Relaxed point defects in AgCdAlTe3 (C2221)

Each is one defect in a periodic cell, named by the atoms that it adds and removes. Nearby atoms may have rearranged, and its site needn't be the most stable one. Unless it was free, the lattice is the bulk crystal's, which may come from another functional.

Ag in place of one Te atom (Ag9Al8Cd8Te23, charge -2, atomic moments summing to 0.5 μB), relaxed in r2SCAN:
48
Lattice="3.2463 9.3345 6.3674 3.2463 -9.3345 6.3674 12.9851 0 0" pbc="T T T"
Te 11.314 0.127 0.111
Ag 3.163 1.315 1.526
Al 6.432 -1.532 1.594
Al 12.81 -1.462 1.748
Ag 9.609 1.645 1.692
Te 4.81 -3.061 2.962
Te 7.977 -0.069 3.179
Te 4.873 2.821 3.232
Te 11.249 -2.974 3.294
Te 14.39 0.057 3.326
Te 11.472 2.961 3.343
Cd 13.055 -4.706 4.65
Cd 4.096 5.262 4.574
Ag 3.27 -1.497 4.728
Cd 6.402 -4.565 4.753
Al 6.495 1.422 4.753
Cd 9.808 4.661 4.802
Ag 9.655 -1.457 4.979
Al 13.116 1.637 4.964
Te 11.26 -6.391 6.168
Te 8.168 2.794 6.244
Te 14.754 3.26 6.189
Te 8.131 9.14 6.241
Te 4.81 -6.396 6.256
Te 14.617 -3.054 6.42
Te 4.96 0.014 6.399
Te 11.524 0.064 6.452
Te 11.32 6.318 6.523
Te 7.974 -3.003 6.569
Ag 4.677 6.82 6.702
Cd 6.848 5.248 6.807
Cd 9.677 -4.854 7.912
Al 13.071 -1.516 7.886
Cd 16.284 -4.743 7.999
Al 6.403 -1.484 8.044
Ag 16.212 1.691 7.988
Cd 13.071 4.56 8.001
Ag 9.672 1.354 8.171
Te 11.551 -3.162 9.267
Te 4.926 -3.029 9.543
Te 14.513 -0.008 9.518
Te 5.109 3.098 9.509
Te 11.373 2.984 9.683
Te 7.956 -0.165 9.76
Ag 9.654 -2.234 11.04
Al 12.913 1.393 11.119
Ag 16.239 -1.484 11.188
Al 6.349 1.502 11.174

Ag in place of one Al atom (Ag9Al7Cd8Te24, charge -2), relaxed in r2SCAN:
48
Lattice="3.2463 9.3345 6.3674 3.2463 -9.3345 6.3674 12.9851 0 0" pbc="T T T"
Al 6.496 -1.502 1.59
Ag 12.986 -1.426 1.591
Ag 3.237 1.526 1.586
Ag 9.759 1.528 1.584
Te 4.893 -2.99 3.049
Te 11.322 -3.007 3.149
Te 8.011 -0.021 3.182
Te 14.583 0.084 3.271
Te 4.938 2.961 3.287
Te 11.426 2.967 3.323
Cd 12.911 -4.584 4.732
Cd 6.456 -4.576 4.781
Ag 9.705 -1.569 4.821
Ag 3.263 -1.472 4.799
Al 6.516 1.466 4.765
Al 13.096 1.502 4.791
Cd 3.328 4.754 4.809
Cd 9.781 4.76 4.759
Te 4.81 -6.37 6.221
Te 8.145 2.938 6.212
Te 11.297 -6.377 6.256
Te 11.511 0.002 6.337
Te 14.55 3.078 6.301
Te 5.012 0.014 6.398
Te 4.908 6.326 6.404
Te 8.229 9.31 6.357
Te 8.03 -2.997 6.536
Te 14.586 -3.025 6.458
Te 11.34 6.341 6.501
Cd 6.502 4.596 7.815
Al 13.015 -1.49 7.899
Ag 16.236 1.579 7.95
Cd 9.744 -4.756 7.957
Cd 16.235 -4.784 7.955
Al 6.466 -1.492 8.018
Ag 9.742 1.442 7.954
Cd 12.984 4.599 8.1
Te 11.45 -2.992 9.382
Te 4.89 -3.024 9.457
Te 14.476 0.014 9.512
Te 7.975 0.001 9.572
Te 4.932 3.071 9.609
Te 11.337 2.938 9.696
Ag 9.767 -1.568 11.097
Ag 16.211 -1.473 11.117
Al 6.389 1.498 11.121
Al 12.968 1.466 11.144
Te 17.888 0.079 12.642

Ag in place of one Al atom (Ag9Al7Cd8Te24, charge -1, atomic moments summing to 0.7 μB), relaxed in r2SCAN:
48
Lattice="3.2463 9.3345 6.3674 3.2463 -9.3345 6.3674 12.9851 0 0" pbc="T T T"
Al 6.496 -1.505 1.588
Ag 12.983 -1.405 1.588
Ag 3.236 1.513 1.591
Ag 9.763 1.512 1.578
Te 4.891 -2.986 3.052
Te 11.367 -3.007 3.151
Te 8.021 -0.025 3.18
Te 14.57 0.083 3.282
Te 4.934 2.946 3.291
Te 11.42 2.961 3.311
Cd 6.453 -4.584 4.778
Cd 12.934 -4.594 4.764
Ag 9.721 -1.559 4.824
Ag 3.26 -1.476 4.8
Al 6.516 1.458 4.775
Al 13.081 1.52 4.798
Cd 3.298 4.735 4.779
Cd 9.783 4.752 4.764
Te 4.816 -6.371 6.236
Te 8.124 2.954 6.224
Te 11.308 -6.395 6.255
Te 11.51 0.006 6.34
Te 14.557 3.072 6.307
Te 5.008 0.008 6.397
Te 4.858 6.33 6.393
Te 8.221 9.308 6.36
Te 8.047 -3.01 6.522
Te 14.582 -3.013 6.468
Te 11.346 6.342 6.496
Cd 6.486 4.616 7.836
Al 13.006 -1.492 7.918
Ag 9.74 1.459 7.949
Ag 16.237 1.571 7.95
Cd 9.744 -4.772 7.958
Cd 16.233 -4.775 7.957
Al 6.478 -1.493 8.001
Cd 12.991 4.61 8.087
Te 4.895 -3.012 9.447
Te 11.432 -3.004 9.399
Te 14.483 0.009 9.512
Te 7.976 0.008 9.571
Te 4.92 3.074 9.606
Te 11.351 2.945 9.689
Ag 9.756 -1.555 11.095
Ag 16.217 -1.478 11.113
Al 6.409 1.53 11.109
Al 12.969 1.456 11.137
Te 17.908 0.08 12.619

Cd in place of one Te atom (Ag8Al8Cd9Te23, charge +2), relaxed in r2SCAN:
48
Lattice="3.2463 9.3345 6.3674 3.2463 -9.3345 6.3674 12.9851 0 0" pbc="T T T"
Te 11.493 0 0.032
Te 4.966 0.044 0.06
Al 6.515 -1.488 1.594
Ag 9.727 1.506 1.621
Ag 3.206 1.57 1.649
Al 12.976 -1.342 1.713
Te 11.473 -2.99 3.053
Te 4.861 -2.933 3.065
Te 8.01 -0.032 3.198
Te 14.465 0.112 3.297
Te 5.018 2.96 3.28
Te 11.387 2.98 3.316
Cd 2.916 4.347 4.346
Cd 6.488 -4.555 4.815
Cd 12.985 -4.565 4.828
Ag 3.199 -1.486 4.791
Ag 9.797 -1.517 4.754
Al 6.496 1.408 4.814
Cd 9.796 4.775 4.774
Al 12.904 1.533 4.892
Te 11.341 -6.393 6.237
Te 8.129 2.951 6.194
Te 4.825 -6.314 6.277
Te 14.566 2.978 6.343
Te 4.981 -0.034 6.398
Te 11.422 0.004 6.43
Te 8.103 -2.962 6.479
Te 14.569 -2.968 6.497
Te 11.331 6.363 6.498
Cd 5.557 7.096 6.89
Cd 9.757 -4.753 7.875
Cd 16.187 -4.738 7.973
Al 6.506 -1.519 7.967
Al 12.986 -1.478 7.964
Ag 9.691 1.527 8.032
Ag 16.256 1.47 7.989
Cd 12.974 4.635 7.993
Cd 6.785 4.294 8.169
Te 11.432 -3.056 9.398
Te 4.853 -2.933 9.454
Te 7.953 -0.015 9.611
Te 14.473 0.003 9.565
Te 11.374 3.029 9.672
Te 17.864 2.986 9.695
Ag 10.015 -1.267 10.868
Al 12.969 1.516 11.108
Ag 16.203 -1.464 11.19
Al 6.483 1.515 11.201

Cd in place of one Te atom (Ag8Al8Cd9Te23, charge -2), relaxed in r2SCAN:
48
Lattice="3.2463 9.3345 6.3674 3.2463 -9.3345 6.3674 12.9851 0 0" pbc="T T T"
Ag 2.773 0.832 1.023
Al 12.978 -1.573 1.538
Ag 9.716 1.524 1.548
Al 6.452 -1.419 1.643
Te 11.404 -3.037 3.038
Te 4.962 2.709 3.012
Te 5.004 -3.108 3.169
Te 14.408 -0.108 3.225
Te 8.171 -0.084 3.26
Te 11.373 2.985 3.31
Cd 3.387 4.516 4.533
Ag 3.283 -1.582 4.72
Al 6.595 1.457 4.676
Cd 6.604 -4.711 4.802
Cd 13.063 -4.517 4.79
Al 12.929 1.433 4.779
Cd 9.771 4.854 4.785
Ag 9.83 -1.613 4.877
Te 14.613 2.938 6.114
Te 11.401 -6.245 6.226
Te 8.081 3.025 6.195
Te 4.751 -6.314 6.251
Te 5.052 -0.018 6.256
Cd 8.38 -9.324 6.362
Te 11.479 -0.009 6.448
Te 4.748 6.157 6.435
Te 14.583 -2.916 6.548
Te 11.373 6.385 6.502
Te 8.135 -3.075 6.554
Ag 16.314 1.523 7.811
Cd 13.04 4.579 7.808
Al 6.511 -1.498 7.893
Cd 16.208 -4.723 7.984
Ag 9.751 1.612 7.962
Cd 6.556 4.602 7.995
Cd 9.918 -4.711 8.107
Al 13.017 -1.443 8.072
Te 4.984 -3.018 9.422
Te 7.975 0.028 9.472
Te 14.635 0.068 9.476
Te 11.524 3.043 9.565
Te 17.877 2.992 9.627
Te 11.341 -2.748 9.651
Ag 16.243 -1.542 11.095
Al 6.483 1.495 11.097
Al 13.001 1.457 11.153
Ag 9.308 -0.975 11.701
Te 17.995 -0.016 12.704

Cd in place of one Te atom (Ag8Al8Cd9Te23, charge -4), relaxed in r2SCAN:
48
Lattice="3.2463 9.3345 6.3674 3.2463 -9.3345 6.3674 12.9851 0 0" pbc="T T T"
Te 11.464 -0.068 0.155
Al 13.169 -1.92 1.415
Al 6.457 -1.534 1.607
Ag 9.78 1.558 1.637
Ag 3.324 1.334 1.702
Te 4.858 -3.101 2.959
Te 11.335 -3.015 3.165
Te 8.042 -0.065 3.153
Te 14.36 -0.027 3.241
Te 4.861 2.951 3.387
Te 11.419 3.024 3.36
Ag 3.325 -1.453 4.665
Al 6.582 1.5 4.691
Cd 12.998 -4.615 4.761
Cd 6.41 -4.529 4.824
Cd 9.697 4.734 4.847
Ag 9.699 -1.57 4.881
Al 13.049 1.531 4.87
Cd 3.895 6.13 5.248
Te 14.617 3.174 6.116
Te 4.878 -6.435 6.345
Te 11.32 -6.306 6.327
Te 5.015 0.062 6.337
Te 8.024 2.992 6.275
Te 14.661 -2.987 6.442
Te 11.497 -0.011 6.41
Te 11.349 6.344 6.504
Te 8.039 -2.986 6.613
Cd 4.991 4.062 6.895
Cd 5.977 6.687 7.195
Al 13.095 -1.477 7.923
Ag 9.756 1.577 7.936
Ag 16.314 1.792 7.902
Cd 16.297 -4.744 8.003
Al 6.409 -1.438 8.016
Cd 13.057 4.525 7.989
Cd 9.691 -4.785 8.114
Te 11.511 -2.959 9.391
Te 4.94 -2.992 9.501
Te 7.945 0.097 9.546
Te 14.566 0.106 9.488
Te 11.394 3.003 9.733
Te 5.049 3.023 9.803
Ag 9.483 -1.787 10.978
Ag 16.242 -1.435 11.133
Al 13.028 1.502 11.177
Al 6.41 1.421 11.308
Te 11.49 -0.089 12.625

Cd in place of one Te atom (Ag8Al8Cd9Te23, charge -1, atomic moments summing to 0.5 μB), loosely relaxed in r2SCAN:
48
Lattice="3.2463 9.3345 6.3674 3.2463 -9.3345 6.3674 12.9851 0 0" pbc="T T T"
Ag 2.499 0.316 0.595
Al 12.992 -1.505 1.598
Ag 9.686 1.516 1.566
Al 6.336 -1.469 1.774
Te 11.423 -3.001 3.063
Te 4.929 2.775 3.103
Te 14.511 -0.046 3.206
Te 4.941 -3.139 3.282
Te 8.086 -0.054 3.264
Te 11.375 2.982 3.308
Cd 3.414 4.628 4.611
Al 6.57 1.513 4.727
Cd 13.027 -4.531 4.828
Ag 9.811 -1.552 4.85
Ag 3.261 -1.544 4.814
Al 12.995 1.495 4.761
Cd 9.816 4.831 4.844
Cd 6.62 -4.715 4.864
Te 11.339 -6.284 6.222
Te 8.099 3.038 6.239
Te 14.623 3.015 6.155
Te 4.861 -6.444 6.291
Te 5.039 0.027 6.314
Te 11.538 0.007 6.398
Te 4.835 6.299 6.478
Te 11.309 6.486 6.533
Te 8.142 -3.023 6.553
Te 14.609 -2.978 6.578
Cd 13.036 4.688 7.796
Al 6.499 -1.484 7.913
Ag 9.775 1.573 7.938
Ag 16.277 1.554 7.863
Cd 16.282 -4.79 8
Al 13.051 -1.426 8.034
Cd 6.546 4.599 8.017
Cd 9.841 -4.746 8.079
Te 4.966 -2.996 9.443
Te 7.974 0.054 9.482
Te 14.574 0.098 9.514
Te 11.48 3.115 9.505
Te 11.412 -2.847 9.568
Te 17.867 3.009 9.661
Ag 16.235 -1.503 11.097
Al 6.477 1.512 11.118
Al 12.902 1.548 11.074
Ag 9.674 -1.36 11.211
Cd 11.685 -0.016 12.72
Te 17.987 0 12.726

Cd in place of one Al atom (Ag8Al7Cd9Te24, charge -1), relaxed in r2SCAN:
48
Lattice="3.2463 9.3345 6.3674 3.2463 -9.3345 6.3674 12.9851 0 0" pbc="T T T"
Al 6.497 -1.498 1.591
Cd 12.983 -1.463 1.59
Ag 3.261 1.54 1.562
Ag 9.737 1.541 1.612
Te 4.898 -2.984 3.056
Te 11.292 -3.054 3.186
Te 8.003 -0.014 3.184
Te 14.601 0.107 3.282
Te 4.936 2.969 3.288
Te 11.417 2.981 3.322
Cd 6.474 -4.568 4.779
Cd 12.953 -4.604 4.77
Ag 3.269 -1.497 4.806
Ag 9.696 -1.523 4.831
Al 6.509 1.474 4.771
Al 13.049 1.512 4.799
Cd 3.283 4.738 4.77
Cd 9.763 4.768 4.762
Te 4.821 -6.36 6.222
Te 8.135 2.951 6.218
Te 11.301 -6.373 6.256
Te 11.505 0.004 6.347
Te 14.563 3.048 6.291
Te 5.009 0.011 6.39
Te 4.939 6.276 6.369
Te 8.239 9.316 6.356
Te 8.042 -2.992 6.528
Te 14.586 -3.014 6.468
Te 11.336 6.341 6.499
Al 13.01 -1.489 7.915
Cd 6.529 4.575 7.877
Cd 9.744 -4.754 7.956
Cd 16.235 -4.781 7.953
Al 6.473 -1.49 8.001
Ag 9.742 1.467 7.952
Ag 16.237 1.549 7.951
Cd 12.964 4.571 8.041
Te 4.888 -3.01 9.444
Te 11.437 -2.988 9.387
Te 14.478 0.013 9.519
Te 7.984 0.002 9.562
Te 4.922 3.047 9.616
Te 11.345 2.949 9.691
Ag 9.78 -1.527 11.09
Ag 16.196 -1.503 11.111
Al 6.435 1.509 11.11
Al 12.973 1.472 11.139
Te 17.864 0.105 12.624

Al in place of one Te atom (Ag8Al9Cd8Te23, charge +3), relaxed in r2SCAN:
48
Lattice="3.2463 9.3345 6.3674 3.2463 -9.3345 6.3674 12.9851 0 0" pbc="T T T"
Al 6.502 -1.543 1.571
Al 12.933 -1.38 1.568
Ag 3.313 1.534 1.632
Ag 9.598 1.636 1.707
Te 11.492 -3.034 2.954
Te 4.873 -2.959 3.083
Te 14.533 -0.025 3.128
Te 8.018 -0.092 3.174
Te 5.081 2.929 3.266
Te 11.42 2.923 3.352
Cd 3.132 4.341 4.537
Ag 9.839 -1.563 4.696
Cd 6.523 -4.497 4.796
Cd 13.041 -4.489 4.819
Ag 3.179 -1.535 4.795
Al 6.53 1.351 4.799
Al 13.004 1.388 4.793
Cd 9.786 4.729 4.8
Al 3.728 7.476 5.252
Te 11.373 -6.353 6.185
Te 8.198 2.815 6.217
Te 4.91 -6.277 6.329
Te 14.578 2.892 6.302
Te 14.662 -9.191 6.389
Te 4.967 -0.056 6.378
Te 11.518 -0.108 6.377
Te 8.203 9.291 6.393
Te 8.166 -2.962 6.492
Te 11.352 6.293 6.512
Te 14.625 -2.986 6.589
Cd 9.836 -4.759 7.894
Al 6.539 -1.497 7.89
Cd 16.188 -4.818 8.023
Al 12.997 -1.525 8.043
Ag 9.918 1.508 7.959
Ag 16.274 1.458 7.997
Cd 12.97 4.513 7.986
Cd 6.979 4.188 8.237
Te 11.389 -3.043 9.5
Te 5.031 -2.887 9.592
Te 14.494 0.001 9.576
Te 7.924 0.038 9.661
Te 11.391 2.986 9.741
Te 17.876 3.037 9.653
Ag 9.768 -1.453 11.068
Ag 16.154 -1.472 11.231
Al 12.977 1.45 11.169
Al 6.461 1.694 11.246

Al in place of one Te atom (Ag8Al9Cd8Te23, charge -1), relaxed in r2SCAN:
48
Lattice="3.2463 9.3345 6.3674 3.2463 -9.3345 6.3674 12.9851 0 0" pbc="T T T"
Al 5.183 -0.001 0.019
Ag 3.013 0.896 1
Al 12.967 -1.567 1.522
Al 6.505 -1.46 1.613
Ag 9.723 1.523 1.567
Te 11.401 -3.027 3.035
Te 4.904 2.684 2.993
Te 4.969 -3.057 3.12
Te 14.449 -0.075 3.146
Te 8.135 -0.084 3.239
Te 11.377 2.99 3.309
Cd 3.362 4.542 4.546
Ag 3.243 -1.562 4.735
Al 6.543 1.431 4.674
Al 12.968 1.445 4.747
Cd 6.567 -4.657 4.782
Cd 13.039 -4.515 4.796
Cd 9.74 4.819 4.784
Ag 9.832 -1.582 4.866
Te 14.617 2.946 6.139
Te 4.779 -6.335 6.241
Te 8.05 2.996 6.185
Te 11.382 -6.222 6.286
Te 5.027 -0.026 6.294
Te 11.503 0.012 6.423
Te 4.782 6.23 6.393
Te 8.121 -3.038 6.538
Te 11.375 6.336 6.497
Te 14.555 -2.926 6.567
Al 6.51 -1.492 7.927
Ag 16.295 1.522 7.86
Cd 13.029 4.536 7.875
Cd 16.214 -4.741 7.972
Ag 9.731 1.583 7.958
Cd 6.528 4.607 7.959
Cd 9.834 -4.681 8.122
Al 12.992 -1.428 8.087
Te 4.962 -3.019 9.421
Te 7.982 0.02 9.525
Te 14.596 0.071 9.536
Te 11.483 2.998 9.628
Te 17.871 3.015 9.637
Te 11.309 -2.728 9.692
Ag 16.244 -1.55 11.111
Al 6.465 1.506 11.1
Al 13.026 1.49 11.212
Ag 9.576 -0.996 11.667
Te 17.974 -0.005 12.704

Al in place of one Te atom (Ag8Al9Cd8Te23, charge -3), loosely relaxed in r2SCAN:
48
Lattice="3.2463 9.3345 6.3674 3.2463 -9.3345 6.3674 12.9851 0 0" pbc="T T T"
Te 11.418 -0.006 0.08
Al 13.112 -1.658 1.463
Al 6.471 -1.522 1.592
Ag 3.216 1.46 1.627
Ag 9.715 1.581 1.61
Te 4.885 -3.091 2.95
Te 11.345 -2.965 3.069
Te 8 -0.023 3.16
Te 14.396 0.015 3.227
Te 11.402 3.02 3.323
Te 4.827 2.97 3.357
Ag 3.326 -1.488 4.62
Cd 13.005 -4.563 4.67
Al 6.503 1.497 4.721
Cd 6.431 -4.531 4.771
Ag 9.685 -1.565 4.808
Al 12.986 1.504 4.828
Cd 9.68 4.742 4.805
Cd 3.511 5.073 5.204
Te 4.811 -6.395 6.235
Te 8.055 2.952 6.245
Te 14.557 3.038 6.223
Te 11.332 -6.259 6.254
Te 4.975 0.017 6.321
Te 14.624 -2.967 6.386
Te 11.447 -0.019 6.381
Al 5.12 6.696 6.374
Te 8.034 -2.994 6.542
Te 11.327 6.334 6.477
Cd 6.032 4.675 7.627
Cd 16.239 -4.733 7.932
Al 13.026 -1.513 7.891
Ag 16.189 1.542 7.939
Cd 9.666 -4.795 8.047
Al 6.406 -1.481 7.976
Ag 9.727 1.525 7.976
Cd 12.995 4.554 7.989
Te 4.917 -3.047 9.432
Te 11.445 -2.987 9.364
Te 7.927 0.028 9.519
Te 14.486 -0.025 9.542
Te 17.897 2.933 9.68
Te 11.386 2.978 9.715
Ag 9.778 -1.527 11.06
Ag 16.284 -1.521 11.122
Al 6.402 1.42 11.189
Al 13.032 1.505 11.171
Te 11.519 0.016 12.702

Al in place of one Te atom (Ag8Al9Cd8Te23, charge +2, atomic moments summing to 0.5 μB), relaxed in r2SCAN:
48
Lattice="3.2463 9.3345 6.3674 3.2463 -9.3345 6.3674 12.9851 0 0" pbc="T T T"
Te 4.955 0 0.056
Al 6.494 -1.552 1.574
Al 13.019 -1.287 1.623
Ag 3.24 1.559 1.628
Ag 9.607 1.555 1.64
Te 11.501 -2.966 2.964
Te 4.848 -2.966 3.073
Te 7.988 -0.087 3.182
Te 14.54 0.063 3.25
Te 11.385 2.911 3.312
Te 4.962 2.955 3.321
Ag 9.847 -1.516 4.732
Cd 3.382 4.81 4.709
Cd 6.519 -4.523 4.785
Cd 12.994 -4.518 4.771
Ag 3.211 -1.518 4.833
Al 6.494 1.39 4.782
Al 13.015 1.522 4.845
Cd 9.81 4.717 4.795
Al 4.317 7.216 5.646
Te 11.333 -6.361 6.185
Te 4.861 -6.338 6.244
Te 8.194 2.815 6.217
Te 14.646 3.076 6.224
Te 14.632 -9.289 6.39
Te 4.971 -0.018 6.4
Te 11.513 -0.02 6.404
Te 8.14 -2.962 6.485
Te 14.588 -3.021 6.518
Te 11.348 6.32 6.494
Cd 9.736 -4.82 7.915
Al 6.43 -1.589 7.915
Ag 16.169 1.503 7.927
Cd 16.192 -4.846 7.968
Al 13.007 -1.52 7.976
Cd 13.011 4.557 7.975
Ag 9.761 1.399 8.073
Cd 6.95 4.152 8.255
Te 11.431 -3.098 9.415
Te 4.844 -3.019 9.421
Te 14.477 -0.009 9.556
Te 17.848 2.972 9.646
Te 7.868 -0.122 9.712
Te 11.38 2.988 9.682
Ag 9.967 -1.396 10.965
Ag 16.203 -1.521 11.129
Al 12.962 1.463 11.129
Al 6.405 1.571 11.237

Al in place of one Te atom (Ag8Al9Cd8Te23, charge -2, atomic moments summing to 0.4 μB), relaxed in r2SCAN:
48
Lattice="3.2463 9.3345 6.3674 3.2463 -9.3345 6.3674 12.9851 0 0" pbc="T T T"
Ag 3.023 0.942 1
Al 6.457 -1.424 1.549
Al 12.97 -1.542 1.559
Ag 9.715 1.522 1.571
Te 4.979 -3.045 3.117
Te 11.399 -3.011 3.062
Te 4.907 2.744 3.06
Te 8.115 -0.082 3.228
Te 14.455 -0.034 3.153
Te 11.377 2.995 3.313
Cd 3.395 4.575 4.583
Ag 3.251 -1.546 4.721
Al 6.553 1.457 4.676
Cd 6.571 -4.654 4.775
Cd 13.042 -4.536 4.794
Al 12.963 1.45 4.763
Cd 9.75 4.85 4.785
Ag 9.789 -1.572 4.871
Te 14.624 2.943 6.146
Te 4.764 -6.322 6.235
Te 11.389 -6.271 6.231
Te 8.075 3.003 6.194
Te 5.043 -0.025 6.286
Te 11.493 0.004 6.423
Te 4.767 6.241 6.446
Al 8.355 9.316 6.363
Te 14.567 -2.918 6.54
Te 11.391 6.332 6.517
Te 8.121 -3.061 6.554
Al 6.511 -1.498 7.926
Ag 16.298 1.502 7.856
Cd 13.047 4.535 7.881
Cd 16.21 -4.728 7.972
Ag 9.734 1.582 7.975
Cd 6.55 4.618 7.961
Cd 9.889 -4.738 8.101
Al 12.995 -1.446 8.072
Te 4.96 -3.015 9.431
Te 7.986 0.002 9.533
Te 14.588 0.066 9.512
Te 11.314 -2.782 9.627
Te 11.492 3 9.629
Te 17.885 3.006 9.619
Ag 16.224 -1.542 11.111
Al 6.47 1.503 11.1
Al 12.972 1.425 11.233
Ag 9.573 -1.058 11.649
Te 17.978 -0.006 12.708

Al in place of one Ag atom (Ag7Al9Cd8Te24, charge +2), relaxed in r2SCAN:
48
Lattice="3.2463 9.3345 6.3674 3.2463 -9.3345 6.3674 12.9851 0 0" pbc="T T T"
Te 11.445 0.013 0.032
Ag 3.252 1.52 1.468
Al 6.498 -1.486 1.589
Al 12.991 -1.473 1.589
Ag 9.747 1.518 1.693
Te 4.89 -2.972 3.065
Te 11.383 -2.939 3.065
Te 14.536 0.018 3.139
Te 7.946 0.002 3.237
Te 4.878 2.987 3.24
Te 11.45 2.969 3.392
Cd 6.489 -4.575 4.75
Cd 12.893 -4.557 4.773
Ag 3.205 -1.519 4.754
Ag 9.716 -1.494 4.794
Al 13.026 1.396 4.786
Al 6.461 1.56 4.757
Cd 3.342 4.779 4.762
Cd 9.746 4.762 4.788
Te 4.784 -6.364 6.151
Te 11.359 -6.35 6.3
Te 14.682 2.925 6.338
Te 8.076 2.976 6.255
Te 14.61 -3.065 6.445
Te 4.89 0.02 6.429
Te 11.499 -0.021 6.381
Te 8.03 -2.966 6.485
Te 4.854 6.391 6.475
Te 11.348 6.358 6.479
Al 13.019 -1.554 7.871
Cd 6.511 4.619 7.903
Cd 16.233 -4.849 7.956
Cd 9.743 -4.7 7.954
Al 6.464 -1.553 8.043
Ag 9.743 1.507 7.953
Al 16.238 1.484 7.956
Cd 12.981 4.618 8.005
Te 11.444 -2.959 9.429
Te 4.866 -3.059 9.467
Te 7.986 -0.017 9.527
Te 14.594 0.023 9.477
Te 17.791 2.927 9.574
Te 11.406 2.98 9.654
Ag 9.756 -1.489 11.12
Al 6.46 1.396 11.125
Ag 16.268 -1.513 11.156
Al 13.022 1.562 11.152
Te 11.543 -0.002 12.67

Al in place of one Cd atom (Ag8Al9Cd7Te24, charge +1), relaxed in r2SCAN:
48
Lattice="3.2463 9.3345 6.3674 3.2463 -9.3345 6.3674 12.9851 0 0" pbc="T T T"
Te 4.961 0.019 0.016
Al 6.492 -1.474 1.588
Al 12.984 -1.527 1.587
Ag 3.209 1.542 1.605
Ag 9.779 1.537 1.578
Te 4.902 -2.987 3.051
Te 11.401 -3.003 3.086
Te 8.023 0.014 3.162
Te 14.506 -0.046 3.182
Te 11.512 3.097 3.193
Te 4.906 2.983 3.299
Al 13.038 1.487 4.747
Cd 12.991 -4.626 4.754
Cd 6.491 -4.535 4.792
Ag 3.25 -1.557 4.797
Ag 9.736 -1.504 4.771
Al 6.511 1.482 4.757
Cd 3.234 4.714 4.785
Cd 9.738 4.803 4.751
Te 11.329 -6.358 6.248
Te 8.132 2.966 6.209
Te 4.718 -6.243 6.35
Te 4.98 0.008 6.346
Te 11.527 -0.011 6.335
Te 14.553 2.989 6.271
Te 14.706 9.286 6.359
Te 8.09 -2.972 6.505
Te 4.827 6.329 6.457
Te 11.329 6.343 6.497
Te 14.649 -3.096 6.555
Al 6.463 -1.488 7.93
Cd 6.528 4.569 7.907
Cd 9.741 -4.771 7.957
Al 16.231 -4.718 7.954
Al 13.015 -1.487 7.978
Ag 9.738 1.465 7.95
Ag 16.238 1.517 7.95
Cd 12.95 4.564 8.005
Te 4.822 -3.09 9.355
Te 11.388 -2.967 9.409
Te 7.95 -0.012 9.573
Te 14.497 0.014 9.553
Te 4.926 2.991 9.641
Te 11.339 2.962 9.701
Ag 16.211 -1.551 11.113
Ag 9.74 -1.499 11.144
Al 6.438 1.485 11.164
Al 12.968 1.482 11.155
